Relaxed structures from a DFT study of a Si dangling bond (backed by one Ge, one O and one Si) near the interface of HfO2/SiO2 on Si0.5Ge0.5(001) strained to Si

They can include metastable forms and reference structures, such as a clean host or a free molecule. Learned potentials proposed many of the starting structures, and made any amorphous part.

A reaction's end (FGe40H4Hf33O130Si82, net moment 1 μB), relaxed in r2SCAN:
290
Lattice="10.8885 0 0 0 10.8885 0 1.0953 -0.3708 38.3968" pbc="T T T"
O 2.838 2.739 0.007
O 8.302 8.117 0.054
Si 9.454 9.261 0.144
Si 4.027 3.85 0.167
Si 1.962 7.042 0.244
Si 4.026 9.427 0.234
Si 1.586 1.73 0.271
Si 7.204 6.957 0.348
Si 7.477 1.798 0.43
Si 9.109 3.607 0.441
Si 0.193 8.095 1.442
Si 2.821 0.082 1.499
Si 5.636 2.738 1.546
Ge 5.592 8.213 1.535
Si 8.467 0.033 1.573
Si 3.016 5.478 1.582
Ge 0.063 2.785 1.68
Si 8.297 5.4 1.685
Si 4.242 1.371 2.915
Si 9.749 6.78 2.942
Ge 1.528 9.506 2.89
Ge 7.005 9.591 2.948
Ge 1.541 4.186 2.984
Ge 4.306 6.83 3.035
Ge 9.739 1.308 3.113
Ge 6.917 4.079 3.069
Si 5.571 0.014 4.349
Si 2.904 2.734 4.311
Si 8.373 8.159 4.301
Si 8.345 2.723 4.423
Si 0.157 5.481 4.414
Si 2.91 8.214 4.361
Ge 5.621 5.473 4.502
Ge 0.244 10.828 4.457
Ge 6.965 1.347 5.767
Ge 1.601 1.4 5.81
Ge 4.176 4.08 5.807
Si 9.707 4.087 5.795
Ge 1.557 6.838 5.765
Ge 7.054 6.865 5.831
Si 4.259 9.543 5.78
Ge 9.662 9.492 5.798
Si 2.94 0.011 7.199
Si 8.339 0.013 7.18
Ge 5.606 2.729 7.193
Si 11.043 2.723 7.191
Si 8.382 5.44 7.204
Si 2.884 5.492 7.199
Si 5.602 8.188 7.194
Ge 11.062 8.155 7.222
Ge 4.254 1.377 8.638
Si 9.683 1.356 8.573
Ge 1.536 4.106 8.577
Ge 6.986 4.106 8.614
Si 4.258 6.808 8.583
Ge 7.008 9.531 8.591
Ge 1.556 9.556 8.612
Ge 9.687 6.794 8.653
Ge 5.664 0.02 10.038
Si 10.99 -0.017 9.974
Si 8.338 2.695 9.982
Si 2.928 2.806 9.996
Si 5.577 5.45 9.997
Si 2.933 8.165 9.979
Si 8.346 8.185 10.036
Ge 11.068 5.431 10.069
Ge 1.53 1.376 11.247
Ge 9.617 4.061 11.429
Ge 1.58 6.849 11.436
Ge 6.961 6.794 11.395
Ge 4.288 9.509 11.408
Si 9.677 9.527 11.444
Ge 7.026 1.385 11.5
Si 4.272 4.121 11.452
Si 2.904 0.074 12.638
Ge 11.052 2.656 12.739
Si 2.958 5.515 12.844
Si 8.286 5.454 12.835
Si 11.044 8.178 12.814
Si 8.331 -0.065 12.905
Si 5.599 2.745 12.862
Ge 5.67 8.176 12.905
Ge 1.602 9.605 14.046
Si 4.23 1.305 14.13
Ge 1.545 4.1 14.083
Ge 9.738 1.266 14.243
Si 9.681 6.809 14.176
Ge 6.933 4.096 14.321
Ge 4.203 6.902 14.374
Ge 7.033 9.519 14.479
Si 2.647 2.492 15.376
Si 10.843 5.209 15.408
Si 0.531 0.189 15.527
Si 8.654 2.915 15.485
Si 3.274 8.826 15.53
Si 5.064 10.458 15.5
Si 5.835 5.775 15.643
Si 8.254 7.821 15.772
O 1.556 1.399 15.92
O 9.744 4.068 15.924
O 7.048 6.764 16.1
O 3.165 3.224 16.733
O 8.172 2.135 16.839
H 5.295 0.062 16.889
O 2.545 8.81 17.018
O 11.193 10.292 16.951
O 5.077 5.455 17.085
H 3.482 5.864 17.065
F 2.548 6.023 17.096
O 8.959 8.041 17.247
Si 1.302 9.396 17.892
O 6.53 3.596 18.138
Si 7.884 2.718 18.321
Si 2.639 3.329 18.264
O 10.124 5.878 18.268
O 1.101 3.889 18.366
Si 5.346 4.633 18.468
Si 9.851 7.464 18.488
O 11.273 8.226 18.523
O 9.261 3.456 18.791
O 2.735 1.856 18.904
Si 10.56 4.455 18.941
O 3.87 4.162 18.963
O 1.941 10.249 19.107
O 7.421 1.562 19.327
O 5.978 5.553 19.634
Si 2.1 0.765 19.893
O 9.066 7.695 19.924
O 0.617 1.337 20.259
O 6.701 10.094 20.312
O 10.769 4.714 20.515
Si 7.559 0.573 20.588
O 9.164 0.304 20.724
O 2.973 0.59 21.235
Si 6.426 5.187 21.151
Si 10.414 1.061 21.39
O 7.875 4.539 21.411
Si 9.252 7.986 21.516
Hf 6.04 8.817 21.643
O 5.327 4.152 21.781
O 6.417 6.668 21.834
O 10.421 8.956 21.867
O 7.127 1.214 21.997
O 3.303 5.765 21.99
Hf 9.774 4.481 22.141
O 10.053 2.435 22.247
O 4.186 8.244 22.204
O 7.912 8.571 22.346
O 9.375 6.588 22.393
O 2.889 3.152 22.514
Si 3.93 4.373 22.533
O 1.589 7.698 22.475
O 11.035 0.282 22.671
Si 3.056 7.194 22.693
O 5.434 10.287 22.911
Hf 3.187 1.044 23.144
Hf 0.722 9.237 23.436
O 11.336 4.828 23.466
Hf 7.63 6.648 23.647
O 2.61 9.959 23.621
Hf 6.615 0.859 23.882
O 4.946 1.976 23.926
O 1.612 1.818 24.059
O 6.512 5.026 24.142
O 3.877 4.616 24.186
Hf 10.461 1.544 24.296
O 8.438 1.99 24.348
O 8.901 4.875 24.27
O 3.388 7.22 24.369
O 5.925 7.631 24.355
Hf 1.881 3.834 24.502
Hf 4.473 9.2 24.451
O 11.498 7.835 24.977
Hf 10.467 6.039 25.059
O 8.767 7.461 25.109
O 10.667 10.603 25.064
O 6.25 10.155 25.23
Hf 7.542 3.621 25.337
Hf 5.082 5.941 25.308
O 3.748 0.352 25.379
O 11.032 3.088 25.587
O 1.418 5.489 25.792
O 6.617 1.679 25.89
Hf 4.583 2.212 26.063
O 2.751 3.014 26.225
O 5.627 4.026 26.251
Hf 2.191 7.326 26.332
O 3.751 8.782 26.353
O 6.736 6.281 26.649
O 3.797 6.036 26.831
O 9.825 6.003 26.933
O 8.633 9.775 26.852
Hf 6.848 -0.241 27.095
Hf 8.333 7.593 27.108
Hf 10.553 10.423 27.115
O 1.487 0.781 27.172
O 8.033 3.765 27.231
O 1.314 9.124 27.192
Hf 3.051 10.48 27.228
O 9.956 1.458 27.356
Hf 0.971 2.72 27.483
O 4.726 0.885 27.68
O 6.528 8.815 27.886
Hf 6.544 4.919 28.214
O 10.007 7.952 28.345
O 1.977 6.908 28.393
O 7.302 1.135 28.526
O 10.424 3.919 28.527
O 2.276 3.794 28.642
Hf 8.91 2.5 28.703
O 4.941 3.66 28.762
Hf 3.409 5.477 28.813
O 8.056 6.178 28.871
Hf 9.988 5.86 29.076
O 5.257 6.385 29.172
O 2.802 9.726 29.189
O 10.653 10.339 29.2
Hf 0.866 8.516 29.304
Hf 5.633 1.883 29.534
O 0.958 1.871 29.669
O 7.331 3.475 29.728
Hf 5.797 8.325 29.715
O 5.444 10.484 29.986
O 3.762 1.51 30.221
O 11.101 6.941 30.439
Hf 2.39 2.973 30.523
O 9.313 1.888 30.597
O 2.942 5.116 30.701
O 7.412 8.198 30.695
Hf 3.64 10.364 30.843
Hf 10.932 0.495 30.91
O 9.566 4.673 31.059
O 4.431 8.469 31.21
O 0.949 9.365 31.213
O 5.879 2.514 31.565
Hf 7.96 3.249 31.72
O 1.977 0.862 31.923
O 1.085 3.695 31.969
Si 10.605 4.508 32.276
Si 7.739 8.404 32.263
O 3.528 3.383 32.395
O 7.104 4.932 32.401
O 9.2 7.844 32.529
Hf 11.192 7.873 32.47
O 9.909 0.094 32.598
O 2.42 7.217 32.584
O 7.49 9.953 32.628
Si 4.859 2.607 32.841
Hf 2.541 5.189 32.78
O 7.832 1.706 32.946
O 11.262 5.817 32.945
O 3.243 9.841 33.019
O 6.527 7.593 33.082
Si 8.434 0.247 33.24
O 4.29 1.121 33.209
Si 2.778 0.479 33.312
O 4.751 5.946 33.261
Hf 4.083 7.955 33.283
O 9.787 3.582 33.371
Si 6.4 5.939 33.415
O 5.461 3.326 34.176
O 11.217 8.721 34.263
O 1.948 0.777 34.628
O 2.465 5.197 34.741
O 7.206 5.839 34.831
O 8.284 0.065 34.863
Si 10.003 3.431 35.036
O 3.443 7.612 35.139
O 11.527 2.876 35.384
O 8.803 2.511 35.568
O 9.668 4.914 35.568
O 9.28 7.464 35.572
O 3.504 2.54 35.651
Si 5.131 2.798 35.703
Si 10.778 8.135 35.694
O 6.212 1.566 35.829
Si 1.975 1.951 35.757
Si 8.514 6.052 35.786
Si 2.466 6.448 35.763
Si 7.825 1.242 35.871
O 11.847 6.975 36.05
O 10.835 9.208 36.946
O 5.462 3.789 36.959
O 1.882 1.248 37.214
O 2.887 5.876 37.227
O 7.909 5.95 37.29
O 8.156 0.78 37.373
H 5.728 9.607 37.389
H 10.678 3.652 37.503
O 4 7.938 38.212

A reaction's end (FGe40H4Hf33O130Si82, net moment 1 μB), relaxed in r2SCAN:
290
Lattice="10.8885 0 0 0 10.8885 0 1.0953 -0.3708 38.3968" pbc="T T T"
O 2.842 2.714 0.035
Si 4.028 3.829 0.139
O 8.306 8.093 0.073
Si 9.457 9.238 0.106
Si 1.585 1.704 0.25
Si 1.963 7.014 0.201
Si 4.033 9.406 0.201
Si 7.206 6.929 0.318
Si 7.479 1.772 0.392
Si 9.116 3.584 0.411
Si 0.199 8.071 1.412
Si 8.471 0.01 1.546
Si 2.828 0.056 1.478
Si 5.644 2.715 1.522
Ge 5.597 8.192 1.51
Si 3.015 5.455 1.556
Ge 0.062 2.761 1.663
Si 8.302 5.372 1.662
Si 4.25 1.345 2.885
Si 9.758 6.755 2.907
Ge 1.533 9.477 2.857
Ge 7.01 9.568 2.916
Ge 6.922 4.053 3.043
Ge 1.545 4.161 2.954
Ge 4.306 6.808 2.999
Ge 9.739 1.283 3.086
Si 5.578 -0.012 4.322
Si 2.909 2.707 4.285
Si 8.378 8.132 4.272
Si 2.914 8.188 4.343
Si 8.349 2.699 4.408
Si 0.16 5.453 4.386
Ge 0.249 10.8 4.432
Ge 5.623 5.45 4.476
Ge 6.971 1.314 5.739
Ge 1.563 6.802 5.733
Ge 1.607 1.371 5.78
Ge 4.183 4.053 5.774
Si 9.718 4.062 5.769
Ge 7.059 6.837 5.798
Si 4.268 9.517 5.752
Ge 9.669 9.462 5.764
Si 2.947 -0.018 7.174
Si 8.347 -0.019 7.16
Ge 5.611 2.699 7.168
Si 11.053 2.694 7.169
Si 8.388 5.412 7.178
Si 2.893 5.462 7.183
Ge 11.068 8.123 7.195
Si 5.61 8.16 7.171
Si 9.692 1.327 8.543
Ge 4.264 1.344 8.608
Ge 1.55 4.07 8.554
Ge 6.994 4.075 8.578
Si 4.271 6.779 8.559
Ge 9.692 6.768 8.623
Ge 1.565 9.519 8.575
Ge 7.014 9.499 8.567
Si 11 -0.056 9.939
Ge 5.672 -0.011 10.026
Si 8.335 2.658 9.953
Si 2.947 2.772 9.986
Si 5.594 5.416 9.974
Ge 11.077 5.402 10.045
Si 2.943 8.139 9.956
Si 8.353 8.156 10.025
Ge 1.552 1.319 11.204
Ge 9.615 4.03 11.382
Si 4.308 4.082 11.434
Ge 1.593 6.818 11.402
Ge 6.965 6.763 11.375
Ge 4.298 9.475 11.39
Si 9.685 9.507 11.419
Ge 7.031 1.357 11.483
Si 2.92 0.045 12.645
Ge 11.044 2.588 12.672
Si 8.283 5.409 12.821
Si 2.983 5.481 12.802
Si 11.055 8.151 12.78
Si 8.332 -0.091 12.893
Si 5.629 2.714 12.879
Ge 5.664 8.13 12.905
Ge 1.565 4.015 13.955
Ge 1.617 9.555 14.024
Si 4.245 1.277 14.146
Si 9.673 6.794 14.124
Ge 9.753 1.24 14.218
Ge 6.965 4.07 14.344
Ge 4.201 6.843 14.371
Ge 7.028 9.488 14.455
Si 10.904 5.177 15.253
Si 2.63 2.477 15.361
Si 0.54 0.139 15.505
Si 8.733 2.913 15.505
Si 3.264 8.758 15.54
Si 5.06 10.409 15.512
Si 5.831 5.74 15.677
Si 8.263 7.804 15.754
O 1.554 1.361 15.866
O 9.857 4.073 15.885
O 7.064 6.742 16.029
F 0.914 5.942 16.331
O 3.051 3.292 16.687
O 8.273 2.099 16.829
H 5.321 0.004 16.895
O 11.204 10.23 16.903
O 2.506 8.685 16.998
O 5.102 5.442 17.084
O 8.972 8.056 17.197
O 6.456 3.465 17.928
Si 1.293 9.343 17.888
Si 7.85 2.699 18.295
Si 2.576 3.339 18.252
O 10.029 5.878 18.256
O 1.058 3.946 18.355
Si 5.337 4.544 18.415
Si 9.81 7.461 18.485
O 11.25 8.195 18.517
O 2.636 1.842 18.821
O 9.199 3.49 18.751
O 3.842 4.127 18.917
Si 10.498 4.477 18.951
O 1.947 10.236 19.047
O 7.394 1.597 19.345
O 6.087 5.285 19.613
H 5.497 7.905 19.602
Si 2.035 0.76 19.857
O 9.011 7.725 19.879
O 11.415 1.28 20.181
O 6.604 10.204 20.381
O 10.717 4.724 20.511
Si 7.492 0.629 20.645
O 9.091 0.319 20.761
O 2.887 0.625 21.198
Si 6.412 5.028 21.174
Hf 5.92 8.572 21.243
Si 10.375 1.049 21.381
O 7.856 4.399 21.471
Si 9.168 7.975 21.489
O 5.264 4.049 21.79
O 6.348 6.523 21.807
O 10.329 8.937 21.883
O 7.079 1.323 22.026
O 3.355 5.812 21.97
O 10.068 2.434 22.235
Hf 9.747 4.472 22.172
O 7.763 8.485 22.198
O 9.312 6.565 22.339
O 4.225 8.319 22.303
O 1.617 7.761 22.399
O 2.82 3.184 22.512
Si 3.888 4.381 22.541
O 11.015 0.271 22.646
Si 3.062 7.226 22.692
O 5.019 10.658 22.979
Hf 3.23 1.015 23.119
Hf 0.684 9.237 23.419
O 11.322 4.845 23.466
Hf 7.566 6.674 23.611
O 2.53 9.991 23.681
Hf 6.471 0.925 23.863
O 4.881 2.158 24.023
O 1.597 1.803 24.083
O 6.483 5.033 24.134
O 3.818 4.657 24.184
Hf 10.448 1.542 24.278
O 8.876 4.881 24.255
O 8.425 2.027 24.359
O 3.347 7.224 24.359
O 5.899 7.617 24.385
Hf 4.486 9.242 24.383
Hf 1.857 3.809 24.49
O 11.469 7.821 24.94
O 10.624 10.595 25.047
Hf 10.441 6.029 25.053
O 8.737 7.456 25.086
O 6.297 10.137 25.118
Hf 7.527 3.627 25.314
Hf 5.055 5.95 25.299
O 3.759 0.398 25.423
O 10.991 3.103 25.58
O 1.382 5.495 25.803
O 6.578 1.667 25.903
Hf 4.548 2.256 26.117
O 2.707 3.042 26.247
O 5.615 4.055 26.262
Hf 2.171 7.337 26.287
O 3.721 8.801 26.299
O 6.71 6.286 26.662
O 3.771 6.049 26.827
O 8.609 9.758 26.845
O 9.771 5.99 26.924
Hf 6.825 -0.236 27.019
Hf 8.299 7.584 27.078
Hf 10.529 10.42 27.085
O 1.456 0.78 27.169
O 8.002 3.746 27.227
O 1.278 9.115 27.17
Hf 3.035 10.48 27.189
O 9.931 1.451 27.341
Hf 0.933 2.721 27.455
O 4.715 0.853 27.712
O 6.47 8.833 27.857
Hf 6.503 4.897 28.193
O 9.976 7.93 28.339
O 1.946 6.907 28.379
O 7.287 1.087 28.511
O 10.385 3.903 28.528
O 2.225 3.801 28.648
Hf 8.87 2.48 28.675
O 4.905 3.598 28.722
Hf 3.361 5.483 28.783
O 8.02 6.149 28.877
Hf 9.947 5.848 29.05
O 5.218 6.365 29.166
O 2.784 9.696 29.163
O 10.626 10.326 29.187
Hf 0.839 8.504 29.27
Hf 5.607 1.825 29.51
O 0.936 1.857 29.68
O 7.287 3.435 29.72
Hf 5.765 8.316 29.677
O 5.41 10.462 30.015
O 3.732 1.481 30.231
O 11.07 6.929 30.433
Hf 2.377 2.958 30.501
O 9.277 1.864 30.588
O 2.939 5.108 30.697
O 7.38 8.196 30.669
Hf 3.589 10.334 30.82
Hf 10.903 0.482 30.883
O 9.53 4.643 31.068
O 4.399 8.436 31.197
O 0.949 9.349 31.192
O 5.857 2.475 31.565
Hf 7.929 3.216 31.686
O 1.953 0.835 31.934
O 1.07 3.686 31.954
Si 7.714 8.397 32.232
Si 10.584 4.485 32.267
O 3.507 3.365 32.394
O 7.09 4.903 32.397
Hf 11.168 7.85 32.417
O 9.175 7.842 32.516
O 9.892 0.069 32.59
O 2.394 7.199 32.577
O 7.461 9.942 32.62
Hf 2.515 5.17 32.743
Si 4.836 2.583 32.828
O 11.233 5.798 32.938
O 7.823 1.698 32.964
O 3.236 9.82 33.024
O 6.513 7.575 33.062
Si 8.418 0.229 33.22
Hf 4.07 7.934 33.238
Si 2.762 0.454 33.307
O 4.266 1.116 33.251
O 4.738 5.926 33.256
O 9.797 3.551 33.382
Si 6.385 5.924 33.391
O 5.444 3.309 34.168
O 11.214 8.689 34.24
O 1.937 0.748 34.636
O 2.444 5.168 34.724
O 7.196 5.826 34.817
O 8.275 0.037 34.853
Si 10 3.407 35.026
O 3.439 7.594 35.13
O 11.519 2.855 35.41
O 8.809 2.486 35.593
O 9.658 4.885 35.581
O 9.278 7.439 35.579
Si 1.968 1.927 35.745
O 3.496 2.518 35.681
Si 5.121 2.776 35.678
Si 2.463 6.428 35.723
Si 10.781 8.105 35.66
Si 7.819 1.218 35.845
O 6.207 1.552 35.838
Si 8.506 6.027 35.756
O 11.85 6.96 36.067
O 5.455 3.768 36.947
O 10.825 9.188 36.923
O 1.876 1.222 37.215
O 2.892 5.847 37.2
O 7.899 5.93 37.274
O 8.14 0.743 37.359
H 5.734 9.586 37.359
H 10.71 3.654 37.495
O 4.006 7.914 38.207

A reaction's end (FGe40H4Hf33O130Si82, net moment 1 μB), relaxed in r2SCAN:
290
Lattice="10.8885 0 0 0 10.8885 0 1.0953 -0.3708 38.3968" pbc="T T T"
O 2.844 2.743 0.007
O 8.311 8.118 0.052
Si 9.46 9.265 0.136
Si 4.033 3.855 0.16
Si 1.972 7.05 0.244
Si 4.037 9.433 0.228
Si 1.593 1.733 0.273
Si 7.211 6.96 0.346
Si 7.486 1.802 0.429
Si 9.12 3.613 0.435
Si 0.205 8.106 1.438
Si 2.835 0.089 1.496
Si 5.648 2.748 1.542
Ge 5.604 8.223 1.531
Si 8.482 0.04 1.57
Si 3.031 5.486 1.577
Ge 0.074 2.795 1.678
Si 8.311 5.407 1.68
Si 4.256 1.38 2.91
Si 9.764 6.79 2.936
Ge 1.543 9.515 2.886
Ge 7.019 9.601 2.942
Ge 1.555 4.197 2.978
Ge 4.321 6.839 3.03
Ge 9.754 1.317 3.109
Ge 6.931 4.088 3.065
Si 5.589 0.027 4.344
Si 2.921 2.747 4.305
Si 8.39 8.172 4.294
Si 8.362 2.734 4.418
Si 0.175 5.494 4.408
Si 2.927 8.225 4.355
Ge 5.64 5.487 4.497
Ge 0.263 10.841 4.452
Ge 1.62 1.414 5.804
Ge 6.984 1.36 5.762
Ge 4.194 4.094 5.799
Si 9.726 4.1 5.788
Ge 1.575 6.851 5.76
Ge 7.074 6.879 5.824
Ge 9.68 9.506 5.79
Si 4.278 9.555 5.773
Si 2.962 0.028 7.19
Si 8.362 0.03 7.173
Ge 5.626 2.746 7.184
Si 11.066 2.74 7.184
Si 2.908 5.509 7.194
Si 8.404 5.456 7.195
Si 5.625 8.205 7.188
Ge 11.082 8.172 7.214
Ge 4.277 1.393 8.629
Si 9.707 1.375 8.567
Ge 1.561 4.122 8.57
Ge 7.008 4.124 8.602
Si 4.284 6.825 8.578
Ge 9.709 6.812 8.645
Ge 7.032 9.549 8.583
Ge 1.578 9.574 8.601
Ge 5.692 0.042 10.028
Si 11.017 0.002 9.965
Si 8.361 2.716 9.971
Si 2.957 2.825 9.987
Si 5.607 5.468 9.992
Si 2.96 8.189 9.968
Si 8.369 8.204 10.029
Ge 11.094 5.452 10.059
Ge 1.562 1.394 11.237
Si 4.306 4.135 11.444
Ge 9.637 4.088 11.416
Ge 6.987 6.817 11.393
Ge 1.609 6.873 11.42
Ge 4.315 9.535 11.398
Si 9.702 9.549 11.434
Ge 7.05 1.41 11.49
Si 2.941 0.103 12.635
Ge 11.071 2.674 12.713
Si 2.993 5.54 12.822
Si 8.315 5.479 12.833
Si 11.079 8.207 12.8
Si 8.354 -0.039 12.891
Si 5.635 2.768 12.866
Ge 5.686 8.197 12.898
Ge 1.578 4.115 14.042
Ge 1.639 9.63 14.034
Si 4.263 1.33 14.141
Ge 9.769 1.289 14.225
Si 9.723 6.84 14.164
Ge 6.961 4.132 14.325
Ge 4.229 6.908 14.37
Ge 7.055 9.544 14.463
Si 2.67 2.529 15.365
Si 10.897 5.237 15.381
Si 0.567 0.217 15.505
Si 8.7 2.95 15.461
Si 3.289 8.816 15.525
Si 5.078 10.46 15.501
Si 5.859 5.812 15.658
Si 8.293 7.859 15.75
O 1.584 1.432 15.912
O 9.798 4.098 15.901
O 7.096 6.798 16.061
O 3.148 3.31 16.71
O 8.233 2.166 16.823
H 5.318 0.058 16.894
O 11.23 10.311 16.922
O 2.525 8.73 16.999
O 5.132 5.527 17.085
O 8.984 8.099 17.233
Si 1.331 9.418 17.873
O 6.52 3.605 18.049
Si 7.909 2.808 18.27
Si 2.669 3.383 18.256
O 10.175 5.945 18.252
O 1.142 3.979 18.377
Si 5.365 4.682 18.432
Si 9.866 7.522 18.482
O 11.28 8.294 18.552
O 9.274 3.552 18.749
O 2.784 1.904 18.879
O 3.888 4.223 18.944
Si 10.584 4.526 18.942
O 1.999 10.302 19.046
O 7.48 1.673 19.33
H 6.576 10.122 19.31
O 6.051 5.478 19.65
F 5.244 8.35 19.703
Si 2.167 0.798 19.867
O 9.065 7.737 19.902
O 6.821 10.245 20.235
O 0.698 1.392 20.257
O 10.745 4.752 20.523
Si 7.686 0.748 20.611
O 9.254 0.401 20.714
O 3.032 0.58 21.204
Si 6.388 5.112 21.183
Si 10.519 1.116 21.407
O 7.842 4.489 21.484
Si 9.165 7.996 21.51
Hf 5.845 8.655 21.488
O 5.268 4.079 21.774
O 6.296 6.582 21.891
O 7.153 1.238 22.011
O 3.251 5.719 22.023
O 10.297 8.978 21.957
Hf 9.764 4.505 22.166
O 7.762 8.541 22.206
O 10.11 2.459 22.277
O 9.299 6.59 22.373
O 4.128 8.187 22.388
O 2.826 3.109 22.514
Si 3.881 4.314 22.541
O 1.523 7.663 22.493
O 11.113 0.291 22.661
Si 2.967 7.116 22.769
O 5.353 10.276 22.848
Hf 3.164 0.99 23.144
O 11.326 4.842 23.487
Hf 0.673 9.215 23.466
O 2.56 9.93 23.636
Hf 7.566 6.618 23.651
Hf 6.558 0.794 23.865
O 4.911 1.942 23.91
O 1.611 1.788 24.116
O 3.852 4.545 24.199
O 6.488 4.977 24.161
Hf 10.45 1.521 24.315
O 8.423 1.942 24.346
O 8.88 4.85 24.268
O 3.307 7.124 24.429
O 5.878 7.561 24.418
Hf 4.461 9.147 24.418
Hf 1.847 3.802 24.528
O 11.459 7.802 25.005
Hf 10.431 6.013 25.087
O 8.719 7.429 25.111
O 10.627 10.564 25.054
O 6.234 10.094 25.195
Hf 7.524 3.568 25.332
Hf 5.045 5.877 25.337
O 3.735 0.319 25.375
O 10.995 3.065 25.598
O 1.37 5.449 25.839
O 6.581 1.62 25.863
Hf 4.545 2.176 26.051
O 2.723 2.992 26.255
O 5.607 3.97 26.265
O 3.714 8.751 26.338
Hf 2.163 7.288 26.351
O 6.703 6.236 26.673
O 3.769 5.989 26.86
O 9.768 5.966 26.95
O 8.601 9.741 26.851
Hf 8.292 7.558 27.114
Hf 10.524 10.386 27.119
Hf 6.816 10.614 27.073
O 1.455 0.747 27.162
O 8.004 3.718 27.23
O 1.283 9.091 27.2
Hf 3.024 10.444 27.216
O 9.93 1.422 27.351
Hf 0.949 2.689 27.502
O 4.694 0.859 27.678
O 6.49 8.788 27.882
Hf 6.519 4.879 28.23
O 9.977 7.919 28.348
O 1.964 6.888 28.421
O 7.27 1.096 28.511
O 10.39 3.884 28.534
Hf 8.882 2.458 28.699
O 2.241 3.774 28.666
O 4.911 3.636 28.789
Hf 3.39 5.449 28.839
O 8.024 6.143 28.895
Hf 9.954 5.826 29.088
O 5.238 6.357 29.192
O 2.776 9.702 29.185
O 10.622 10.31 29.201
Hf 0.838 8.485 29.306
Hf 5.605 1.844 29.534
O 0.938 1.838 29.671
O 7.309 3.433 29.73
Hf 5.775 8.3 29.718
O 5.416 10.46 29.991
O 3.737 1.48 30.228
O 11.069 6.914 30.446
Hf 2.367 2.943 30.538
O 9.288 1.851 30.598
O 2.921 5.083 30.726
O 7.395 8.191 30.694
Hf 3.607 10.335 30.841
Hf 10.907 0.465 30.911
O 9.544 4.641 31.066
O 4.405 8.442 31.209
O 0.931 9.337 31.213
O 5.857 2.481 31.567
Hf 7.936 3.217 31.721
O 1.955 0.836 31.93
O 1.061 3.662 31.982
Si 10.583 4.479 32.284
Si 7.721 8.382 32.265
O 3.506 3.35 32.411
O 7.084 4.902 32.404
O 9.181 7.819 32.533
Hf 11.174 7.844 32.469
O 9.89 0.068 32.604
O 2.401 7.186 32.589
O 7.47 9.927 32.646
Si 4.842 2.575 32.845
Hf 2.52 5.157 32.795
O 7.815 1.681 32.954
O 11.241 5.788 32.952
O 3.219 9.813 33.02
O 6.507 7.565 33.075
O 4.274 1.09 33.218
Si 8.418 0.222 33.25
Si 2.76 0.451 33.317
O 4.734 5.918 33.273
Hf 4.065 7.927 33.279
O 9.766 3.557 33.381
Si 6.384 5.913 33.417
O 5.453 3.298 34.175
O 11.208 8.7 34.258
O 1.937 0.756 34.636
O 2.447 5.179 34.757
O 7.199 5.822 34.831
O 8.274 0.048 34.875
Si 9.991 3.414 35.043
O 3.429 7.599 35.14
O 11.515 2.858 35.388
O 8.79 2.497 35.581
O 9.659 4.899 35.573
O 9.272 7.452 35.572
O 3.496 2.526 35.654
Si 5.123 2.782 35.704
Si 10.77 8.124 35.693
O 6.202 1.548 35.843
Si 1.967 1.936 35.76
Si 8.506 6.04 35.785
Si 2.455 6.438 35.769
Si 7.815 1.226 35.881
O 11.836 6.965 36.062
O 5.46 3.785 36.949
O 10.831 9.208 36.936
O 1.882 1.24 37.222
O 2.886 5.876 37.235
O 7.905 5.948 37.293
O 8.151 0.768 37.384
H 5.738 9.612 37.382
H 10.693 3.66 37.5
O 4.012 7.943 38.206
